Relaxed structures from a DFT study of interstitial H near the interface of amorphous HfO2 on amorphous SiO2

They can include metastable forms and reference structures, such as a clean host or a free molecule. Learned potentials proposed many of the starting structures, and made any amorphous part.

A periodic cell (HHf80O300Si70, charge -1), relaxed in HSE06:
451
Lattice="11 11 0 -11 11 0 0 0 24.3671" pbc="T T T"
Hf -2.929 7.317 0.127
O -3.995 14.668 0.055
O 7.052 14.674 0.054
O 0.784 8.733 0.195
Hf -7.612 10.789 0.246
Hf 3.099 10.77 0.167
Si 7.964 13.33 0.176
Si -2.978 13.405 0.187
Hf -3.033 18.375 0.159
O 1.264 3.279 0.546
O 1.113 14.441 0.613
O 0.935 19.834 0.742
Hf 4.269 7.628 0.811
O 6.973 12.227 0.911
Hf -6.631 7.633 0.965
Hf -0.201 10.227 1.026
O -3.892 12.269 0.962
O -1.72 2.71 1.088
O -1.691 13.869 1.093
Hf -0.436 4.479 1.158
O -4.709 8.043 1.207
O 6.179 8.019 1.213
Hf -0.447 15.73 1.163
O -1.938 8.741 1.327
O -9.253 11.387 1.325
O 1.482 11.295 1.362
O -2.063 19.666 1.449
O -2.314 5.834 1.504
Hf -3.663 10.1 1.458
Hf 7.229 10.061 1.512
O -2.353 16.841 1.516
Hf -0.099 21.566 1.524
O 3.23 9.193 1.853
O -7.428 9.377 1.877
O -1.809 11.183 1.93
O -6.882 11.946 1.852
O 3.903 11.864 1.868
O 8.968 11.115 1.997
Hf -8.567 13.227 2.021
Hf 2.256 13.222 2.058
O 0.604 5.831 2.226
O 0.588 17.028 2.281
O 3.458 6.668 2.418
O 4.269 14.345 2.453
O -6.783 14.416 2.518
O 3.407 17.762 2.5
Hf 5.63 12.895 2.674
Hf -5.256 12.969 2.714
O 0.241 9.027 2.788
O 5.736 10.738 2.9
O -5.074 10.821 2.935
O 7.331 13.99 2.939
O 0.051 1.223 2.989
O -3.543 14.028 3.028
Hf -1.841 1.853 3.133
Hf 1.674 7.606 3.149
Hf -1.684 12.91 3.072
O 0.318 12.891 3.086
O 0.146 20.207 3.062
O -1.23 4.077 3.199
Hf -3.166 4.954 3.18
O -3.386 9.14 3.241
O 1.961 14.921 3.241
O -1.136 15.197 3.247
Hf 1.595 18.72 3.218
O 1.413 3.409 3.305
Hf -1.599 8.264 3.35
Hf -3.064 16 3.269
O 7.491 9.168 3.37
Hf 3.607 10.449 3.434
Hf -1.704 19.335 3.439
Hf -7.211 10.532 3.511
O -5.072 5.481 3.606
Hf 3.832 15.999 3.602
Hf 4.06 5.143 3.68
O -4.978 16.538 3.665
O -8.413 12.094 3.869
O 2.561 12.093 3.95
Hf 0.362 4.978 4.259
O -2.653 6.654 4.286
O -2.757 11.584 4.317
Hf 0.448 16.063 4.289
O -0.069 7.092 4.366
O -8.238 8.869 4.432
O 8.1 11.595 4.379
O -2.652 17.713 4.378
O -0.092 18.154 4.416
O 2.197 5.933 4.528
O 2.683 8.727 4.466
O 5.393 12.638 4.647
O -5.663 12.705 4.611
O 2.177 17.11 4.673
Hf -4.258 10.062 4.815
Hf 1.082 1.938 4.92
Hf 6.559 10.162 4.857
Hf 1.099 12.93 5.059
O -1.046 2.289 5.156
O -6.248 10.181 5.203
O 4.561 10.175 5.174
O -1.029 13.304 5.225
O 3.87 3.89 5.295
O -1.709 9.067 5.254
O 3.929 14.918 5.342
O -3.377 4.403 5.4
O -4.838 8.167 5.402
O -1.705 20.117 5.355
O 6.096 8.214 5.473
O -3.337 15.471 5.476
Hf -4.495 6.207 5.597
O 4.473 6.295 5.551
O 4.47 17.326 5.595
O 1.251 3.845 5.74
O -10.727 11.16 5.69
O 0.282 11.154 5.725
O 1.297 14.86 5.715
Hf -4.451 17.275 5.719
O -0.835 5.263 5.962
O -0.781 16.314 6.017
Hf -6.872 8.385 6.106
Hf 4.067 8.373 6.112
Hf 9.174 11.303 6.072
Hf -1.816 11.397 6.084
Hf -1.21 7.26 6.151
Hf -1.156 18.313 6.222
Hf -6.579 13.209 6.32
Hf 4.456 13.193 6.321
Hf -1.944 3.6 6.534
Hf 2.709 5.134 6.535
O -8.595 12.633 6.583
Hf -1.882 14.649 6.574
Hf 2.78 16.182 6.583
O 7.269 10.639 6.701
O -3.697 10.685 6.657
O 2.45 12.645 6.654
O -2.976 6.738 7.019
O 0.397 8 7.119
O -2.935 17.816 7.081
O 0.477 19.052 7.143
O 8.363 12.814 7.151
O -2.652 12.877 7.163
Hf 0.83 21.091 7.229
O -8.22 9.714 7.325
Hf 0.76 10.029 7.283
O 3.099 7.001 7.393
O 2.718 9.686 7.372
O 4.871 11.545 7.532
O -6.119 11.571 7.515
O 3.19 18.024 7.49
O -5.114 13.897 7.569
O 5.904 13.865 7.601
O -1.242 10.343 7.772
O 9.81 10.322 7.772
O 3.406 3.686 7.903
O 5.035 8.728 7.889
O -5.913 8.752 7.868
O 0.013 3.032 8.001
O 1.23 5.486 8.007
O 0.042 14.071 7.992
O 3.415 14.699 7.954
O 1.265 16.521 8.013
O -5.204 5.742 8.116
O -5.157 16.788 8.059
Hf -4.249 11.998 8.211
Hf 6.756 11.964 8.227
O -2.189 4.25 8.44
Hf 1.827 2.24 8.471
Hf 1.843 13.236 8.519
O -2.172 15.261 8.495
O -10.099 11.451 8.702
O 0.859 11.466 8.704
Hf 1.662 7.39 8.763
Hf 1.677 18.417 8.792
Hf -3.227 6.01 8.915
Hf -6.972 10.336 8.921
Hf 4.003 10.319 8.937
Hf -3.198 17.042 8.952
Hf -0.192 4.614 9.219
Hf -5.89 15.012 9.206
Hf 5.107 14.997 9.241
Hf -0.152 15.64 9.24
O -1.236 6.47 9.287
Hf -6.107 7.359 9.3
Hf 4.906 7.366 9.339
O -1.198 17.5 9.266
O 0.415 8.933 9.536
O -7.664 12.274 9.487
O 3.324 12.251 9.52
O -4.9 10.449 9.566
O 6.076 10.426 9.587
O -2.57 12.136 9.637
O 8.419 12.093 9.65
O 0.426 19.937 9.607
O -7.811 8.499 9.653
O 3.178 8.452 9.661
Hf -0.932 10.83 9.744
Hf 10.099 10.79 9.738
O -4.071 7.587 9.781
O 6.935 7.598 9.813
O 3.804 5.771 9.896
O -5.025 13.212 10.017
O 3.8 16.787 9.956
O 5.958 13.185 10.06
O -4.104 4.594 10.176
O -4.131 15.629 10.168
O 1.388 3.537 10.264
O 1.395 14.538 10.292
O 1.077 6.271 10.481
O 1.076 17.259 10.488
O -1.939 9.264 10.637
Hf -3.012 13.925 10.556
Hf 7.967 13.877 10.587
O 9.063 9.26 10.661
O -1.166 3.671 10.874
Hf -0.592 7.675 10.881
O -1.145 14.701 10.891
Hf -0.582 18.668 10.902
Hf -3.954 9.34 10.963
Hf 7.053 9.352 10.987
O -7.008 14.632 10.982
O 3.991 14.623 11.018
O -0.176 0.898 11.149
O -7.095 10.583 11.247
O -0.188 11.914 11.166
O -5.873 8.331 11.274
O 5.125 8.322 11.297
O 3.884 10.563 11.275
Hf 2.598 5.058 11.422
Hf 4.2 12.649 11.393
Hf -6.798 12.663 11.365
Hf 2.609 16.065 11.449
Hf 0.284 2.615 11.874
O -1.993 6.646 11.939
Hf 0.284 13.622 11.911
O -2.02 17.624 11.896
O -3.654 10.87 12.141
Si -6.813 9.304 12.187
Si 4.185 9.29 12.216
O 7.333 10.876 12.172
O -8.62 12.882 12.331
O 2.377 12.884 12.358
O -3.135 13.421 12.411
O 7.841 13.417 12.452
O 0.362 7.95 12.56
O 0.378 18.855 12.585
O 5.426 12.543 12.917
O -5.551 12.555 12.874
O 1.027 4.354 12.95
O 3.499 5.872 12.992
O -3.735 8.203 12.976
O 7.282 8.204 12.972
O -8.068 8.71 13.008
Si -3.989 12.174 13.017
O 1.018 15.357 12.998
O 3.498 16.907 13.005
O 2.948 8.678 13.052
Si 6.989 12.171 13.059
Si -2.581 7.082 13.349
Si -2.593 18.044 13.318
O -5.781 9.738 13.396
O 5.223 9.726 13.418
O 0.33 1.935 13.765
Si -9.151 12.436 13.829
O 0.342 12.926 13.8
Si 1.858 12.419 13.856
O 1.961 10.844 13.993
O -9.048 10.864 13.994
Si 0.07 7.642 14.105
Si -4.825 8.679 14.139
Si 6.182 8.653 14.137
O -3.284 16.848 14.146
Si 0.073 18.6 14.135
O -3.25 5.909 14.226
O -1.348 4.177 14.277
O -1.526 7.854 14.31
O -1.532 18.786 14.298
Si 0.249 4.582 14.402
Si 4.346 6.021 14.351
O -5.637 7.327 14.428
O 5.382 7.287 14.368
Si -8.692 9.364 14.368
Si 2.317 9.351 14.399
O -1.343 15.171 14.35
Si 4.33 17.059 14.37
O -3.537 11.909 14.548
Si 0.256 15.569 14.459
O 0.425 6.165 14.607
O 7.434 11.899 14.59
O -5.921 15.591 14.602
O 5.095 15.644 14.607
O 0.439 17.149 14.7
O 2.828 13.105 14.926
O -8.204 13.166 14.891
O 0.981 19.657 14.938
O 0.988 8.646 14.958
Si -2.558 4.795 15.183
Si -2.606 15.791 15.176
O -3.931 9.393 15.283
O 7.059 9.359 15.296
O -7.6 9.336 15.556
O 3.382 9.338 15.609
O 3.534 6.305 15.741
Si -3.288 10.854 15.722
O 3.453 17.297 15.731
O -3.756 3.865 15.786
O 0.727 3.917 15.794
Si 7.619 10.839 15.769
O -3.773 14.813 15.764
O 0.743 14.886 15.839
Si -5.394 14.885 15.969
Si 5.625 14.956 15.978
O -1.736 10.92 16.215
O 9.143 10.913 16.337
O -6.067 13.436 16.275
O 4.987 13.494 16.271
Si -7.626 13.007 16.387
Si 3.456 13.001 16.406
O -1.953 16.576 16.426
O -1.789 5.44 16.45
O 0.249 1.486 16.84
O 0.371 12.424 16.848
O -7.953 11.529 16.915
Si -7.624 9.968 17.041
O 6.701 11.246 17.026
O -4.09 11.28 17.047
O 3.232 11.528 17
Si 0.871 2.984 17.101
Si 3.357 9.938 17.106
Si 0.949 13.938 17.125
Si 4.306 6.222 17.173
O -5.934 15.782 17.221
O 5.056 15.863 17.215
Si 4.151 17.217 17.196
O 5.538 7.258 17.349
O 2.472 2.934 17.365
Si -0.93 11.636 17.439
O 2.55 13.929 17.374
O -5.793 7.409 17.482
Si 9.967 11.717 17.487
O -6.201 9.931 17.713
O 4.744 9.682 17.829
Si -2.102 5.768 17.995
O -3.5 6.504 18.044
O -8.598 9.088 17.975
O 2.303 9.122 18.022
Si -1.996 16.738 18.022
Si 6.137 10.333 18.213
Si -4.77 10.384 18.18
O 9.097 12.888 18.222
O 3.238 6.589 18.32
O -1.77 12.777 18.256
O 3.028 17.469 18.336
O 0.134 3.517 18.451
O -3.97 9.015 18.51
O 7.069 9.052 18.53
O 0.233 14.443 18.488
O -0.675 17.507 18.529
O -3.233 17.589 18.497
O -0.959 6.707 18.601
Si -4.591 7.521 18.556
Si 6.515 7.531 18.61
O -0.568 10.529 18.562
O 10.382 10.705 18.681
O -2.212 15.303 18.706
O -2.287 4.412 18.839
Si 2.62 18.888 19.048
Si -1.329 3.151 19.073
Si 2.602 7.897 19.058
Si -1.244 14.084 19.068
O 5.963 11.234 19.515
O -4.902 11.26 19.502
O 1.249 7.413 19.722
O 1.256 18.668 19.821
Si -0.283 18.262 19.898
Si -0.314 7.243 19.974
O 5.827 7.18 20.024
O -5.043 7.114 20.059
Si -0.938 10.28 20.129
O -7.287 8.371 20.151
O 3.576 8.419 20.249
Si 9.886 10.231 20.155
O -1.119 19.622 20.166
O -0.925 8.684 20.387
O 8.398 10.75 20.486
O -2.437 10.798 20.451
O -1.332 2.851 20.676
Si -3.856 11.518 20.683
Si 6.987 11.493 20.718
O -1.28 13.912 20.685
O -3.717 13.108 20.794
O 7.197 13.076 20.794
O 0.117 11.103 21.037
O -0.531 6.127 21.127
Si -6.222 7.573 21.076
Si 4.684 7.586 21.088
O -0.508 17.253 21.144
O -0.119 21.853 21.276
Si -2.649 2.827 21.631
Si -2.59 13.884 21.642
O 3.932 6.282 21.675
O 3.988 17.328 21.724
O -3.208 4.294 21.971
H 1.222 8.834 21.99
O -4.55 10.979 22.021
O -3.172 15.339 22.01
O 6.275 10.987 22.061
O -5.549 8.539 22.202
O 5.416 8.485 22.23
Si 0.645 11.565 22.51
O 1.036 1.853 22.597
O 0.921 13.192 22.571
O -5.792 15.224 22.607
O 2.619 4.09 22.722
Si -0.358 6.2 22.742
Si -10.553 11.331 22.704
O 5.202 15.237 22.674
Si -0.402 17.694 22.699
O 0.965 18.616 22.749
Si 3.881 5.14 22.837
O 2.086 10.903 22.852
O 2.592 15.269 22.852
Si 3.923 16.207 22.907
Si -4.799 9.741 22.985
Si 6.032 9.749 23.038
O -9.236 10.309 23.03
O 8.518 13.01 23.037
Si -4.297 4.613 23.13
O 1.18 6.642 23.08
O -2.418 13.085 23.058
Si -4.321 15.62 23.13
O -1.664 18.554 23.137
O -1.422 7.278 23.265
Si 1.567 8.217 23.261
Si 2.011 2.804 23.489
O -4.183 6.151 23.511
O -0.615 4.854 23.606
O -0.422 11.11 23.625
Si 1.903 13.99 23.578
O -4.242 17.143 23.559
O 3.116 8.502 23.709
O -0.316 16.446 23.722
Si 1.618 19.733 23.671
O -3.438 9.314 23.753
O 7.405 9.382 23.831
O -7.774 8.632 23.895
O 10.509 11.077 23.959
O -7.832 12.845 24.109
O -5.663 10.308 24.248
O 3.965 5.884 24.258
O 5.073 10.21 24.264
O 2.963 12.997 24.316
O 4.037 16.971 24.314
